Relaxed structures: Fm-3m Al(111) on Pmmm KAuO2(011)

12 cells of Al(111) on 4 of KAuO2(011), with [3-2-1] along [11-1]; the film is strained by +1.7% and −1.8% in the plane and +0.3% along its normal. The learned potential PET-MAD placed the film on the substrate, for up to three pairs of terminations. DFT then relaxed up to 6 Å on each side of the interface, with the rest of the substrate held and the rest of the film rigid, and the same atoms of each slab alone.

The interface (Al72Au32K32O64), relaxed in r2SCAN+rVV10:
200
Lattice="3.025 6.7893 0 -9.0749 6.7893 0 0 0 50.4" pbc="T T F"
O -1.508 1.448 6.853
O -7.558 8.237 6.853
O -4.533 8.237 6.853
O -1.508 8.237 6.853
Au -3.02 2.677 7.315
Au 0.005 2.677 7.315
Au -6.045 9.466 7.315
Au -3.02 9.466 7.315
K -6.041 6.139 7.412
K -3.016 6.139 7.412
K 0.009 6.139 7.412
K -6.041 12.928 7.412
O -4.535 3.92 7.812
O -1.51 3.921 7.812
O 1.515 3.921 7.812
O -4.535 10.71 7.812
O -7.561 6.396 9.749
O -4.535 6.396 9.749
O -1.51 6.396 9.749
O 1.514 6.396 9.749
K -3.022 4.159 10.332
K 0.003 4.159 10.332
K -6.047 10.948 10.332
K -3.022 10.948 10.332
Au 0.002 0.763 10.403
Au -6.048 7.553 10.403
Au -3.023 7.553 10.403
Au 0.002 7.553 10.403
O -1.511 1.93 11.035
O -7.561 8.719 11.035
O -4.536 8.719 11.035
O -1.511 8.719 11.035
O -4.537 4.585 12.672
O -1.512 4.585 12.672
O 1.512 4.585 12.672
O -4.537 11.375 12.672
K -3.025 2.333 13.364
K 0 2.333 13.364
Au -6.05 5.727 13.364
Au -3.025 5.727 13.364
Au 0 5.727 13.364
K -6.05 9.122 13.364
K -3.025 9.122 13.364
Au -6.05 12.517 13.364
O -7.562 6.869 14.056
O -4.537 6.869 14.056
O -1.512 6.869 14.056
O 1.512 6.869 14.056
O -1.512 2.761 15.682
O -7.562 9.55 15.682
O -4.537 9.55 15.682
O -1.512 9.55 15.682
K 0 0.508 16.374
Au -3.025 3.903 16.374
Au 0 3.903 16.374
K -6.05 7.298 16.374
K -3.025 7.298 16.374
K 0 7.298 16.374
Au -6.05 10.692 16.374
Au -3.025 10.692 16.374
O -4.537 5.045 17.066
O -1.512 5.045 17.066
O 1.512 5.045 17.066
O -4.537 11.834 17.066
O -7.562 7.726 18.691
O -4.537 7.726 18.691
O -1.512 7.726 18.691
O 1.512 7.726 18.691
Au 0 2.079 19.384
K -6.05 5.473 19.384
K -3.025 5.473 19.384
K 0 5.473 19.384
Au -6.05 8.868 19.384
Au -3.025 8.868 19.384
Au 0 8.868 19.384
K -6.05 12.263 19.384
O -1.512 3.22 20.076
O -7.562 10.01 20.076
O -4.537 10.01 20.076
O -1.512 10.01 20.076
O -7.562 5.902 21.701
O -4.537 5.902 21.701
O -1.512 5.902 21.701
O 1.512 5.901 21.701
Au 0 0.254 22.393
K -3.025 3.649 22.393
K 0 3.649 22.393
Au -6.05 7.043 22.393
Au -3.025 7.044 22.393
Au 0 7.043 22.393
K -6.05 10.438 22.393
K -3.025 10.438 22.393
O -1.512 1.396 23.085
O -7.562 8.185 23.085
O -4.537 8.185 23.085
O -1.513 8.185 23.085
O -4.571 4.123 24.633
O -1.507 4.072 24.664
O 1.516 4.025 24.819
O -4.536 10.779 24.984
Au -3.022 5.278 25.197
K -3.038 8.607 25.312
K 0.056 1.818 25.352
Au -0.002 5.21 25.382
Au -6.056 5.27 25.372
K 0.056 8.692 25.514
Au -6.071 11.974 25.491
O -4.515 6.469 25.817
O -1.524 6.391 25.956
O 1.486 6.352 26.1
O -7.581 6.329 26.181
K -6.024 8.475 26.704
O -1.523 2.016 27.83
K -3.238 6.035 28.053
O -2.515 8.588 28.18
K -4.176 11.067 28.16
K -0.214 6.986 28.334
K -8.897 6.936 28.434
O -6.666 10.468 28.484
O -5.936 6.649 28.927
Au -0.925 3.304 29.129
Au -1.477 9.979 29.188
Al 1.701 4.169 29.959
Au -6.556 8.622 30.11
O 0.104 4.918 30.199
Au -3.596 8.346 30.157
O -3.896 4.898 30.31
Al -5.34 5.992 30.393
O -6.392 12.169 30.88
O -3.483 11.575 31.047
Al -1.059 2.542 31.761
Al -0.67 5.323 31.801
Al -3.211 4.211 31.856
Al -2.766 10.074 31.908
Al 1.871 6.62 32.023
Al -0.44 8.187 32.018
Al -4.972 11.853 32.002
Al -2.862 7.011 32.13
Al -7.791 7.962 32.134
Al -5.126 8.665 32.144
Al 0.043 3.829 34.074
Al -4.8 4.466 34.172
Al 0.211 6.645 34.248
Al -4.304 10.17 34.226
Al -0.302 1.076 34.337
Al -2.512 2.701 34.261
Al -2.279 5.508 34.276
Al -7.069 6.205 34.259
Al -4.526 7.238 34.313
Al -2.036 8.412 34.296
Al -6.804 8.998 34.339
Al -6.575 11.8 34.287
Al 0.651 2.398 36.585
Al -1.618 4.095 36.585
Al 0.903 5.227 36.585
Al -3.886 5.793 36.585
Al -1.366 6.924 36.585
Al -6.155 7.49 36.585
Al 1.155 8.056 36.585
Al -3.634 8.621 36.585
Al -1.113 9.753 36.585
Al -5.903 10.319 36.585
Al -3.382 11.45 36.585
Al -5.651 13.148 36.585
Al -0.946 2.587 38.887
Al 1.575 3.718 38.887
Al -3.214 4.284 38.887
Al -0.693 5.415 38.887
Al -5.483 5.981 38.887
Al 1.827 6.547 38.887
Al -2.962 7.113 38.887
Al -7.752 7.679 38.887
Al -0.441 8.244 38.887
Al -5.231 8.81 38.887
Al -2.71 9.942 38.887
Al -4.979 11.639 38.887
Al -0.29 1.102 41.184
Al -2.558 2.8 41.184
Al -0.038 3.931 41.184
Al -4.827 4.497 41.184
Al -2.306 5.629 41.184
Al -7.096 6.194 41.184
Al 0.214 6.76 41.184
Al -4.575 7.326 41.184
Al -2.054 8.457 41.184
Al -6.844 9.023 41.184
Al -4.323 10.155 41.184
Al -6.592 11.852 41.184
Al 0.627 2.442 43.504
Al -1.641 4.139 43.504
Al 0.88 5.271 43.504
Al -3.91 5.837 43.504
Al -1.389 6.968 43.504
Al -6.179 7.534 43.504
Al 1.132 8.1 43.504
Al -3.658 8.666 43.504
Al -1.137 9.797 43.504
Al -5.927 10.363 43.504
Al -3.406 11.495 43.504
Al -5.675 13.192 43.504

The strained slab of Fm-3m Al(111) alone (Al72), relaxed in r2SCAN+rVV10:
72
Lattice="3.025 6.7893 0 -9.0749 6.7893 0 0 0 25.6" pbc="T T F"
Al -0.97 2.55 7.013
Al 1.55 3.682 7.013
Al -3.239 4.247 7.013
Al -0.718 5.379 7.013
Al -5.508 5.945 7.013
Al 1.802 6.511 7.013
Al -2.987 7.076 7.013
Al -7.777 7.642 7.013
Al -0.466 8.208 7.013
Al -5.256 8.774 7.013
Al -2.735 9.905 7.013
Al -5.004 11.602 7.013
Al -0.314 1.086 9.32
Al -2.583 2.783 9.32
Al -0.062 3.914 9.32
Al -4.852 4.48 9.32
Al -2.331 5.612 9.32
Al -7.12 6.178 9.32
Al 0.19 6.744 9.32
Al -4.599 7.309 9.32
Al -2.079 8.441 9.32
Al -6.868 9.007 9.32
Al -4.347 10.138 9.32
Al -6.616 11.835 9.32
Al 0.605 2.407 11.648
Al -1.663 4.105 11.648
Al 0.857 5.236 11.648
Al -3.932 5.802 11.648
Al -1.411 6.934 11.648
Al -6.201 7.499 11.648
Al 1.109 8.065 11.648
Al -3.68 8.631 11.648
Al -1.159 9.762 11.648
Al -5.949 10.328 11.648
Al -3.428 11.46 11.648
Al -5.697 13.157 11.648
Al -0.991 2.596 13.95
Al 1.53 3.728 13.95
Al -3.26 4.293 13.95
Al -0.739 5.425 13.95
Al -5.529 5.991 13.95
Al 1.782 6.556 13.95
Al -3.008 7.122 13.95
Al -7.797 7.688 13.95
Al -0.487 8.254 13.95
Al -5.277 8.819 13.95
Al -2.756 9.951 13.95
Al -5.025 11.648 13.95
Al -0.336 1.112 16.247
Al -2.604 2.809 16.247
Al -0.083 3.941 16.247
Al -4.873 4.506 16.247
Al -2.352 5.638 16.247
Al -7.142 6.204 16.247
Al 0.169 6.769 16.247
Al -4.621 7.335 16.247
Al -2.1 8.467 16.247
Al -6.89 9.033 16.247
Al -4.369 10.164 16.247
Al -6.638 11.861 16.247
Al 0.582 2.451 18.567
Al -1.687 4.149 18.567
Al 0.834 5.28 18.567
Al -3.956 5.846 18.567
Al -1.435 6.978 18.567
Al -6.224 7.543 18.567
Al 1.086 8.109 18.567
Al -3.704 8.675 18.567
Al -1.183 9.806 18.567
Al -5.972 10.372 18.567
Al -3.452 11.504 18.567
Al -5.72 13.201 18.567
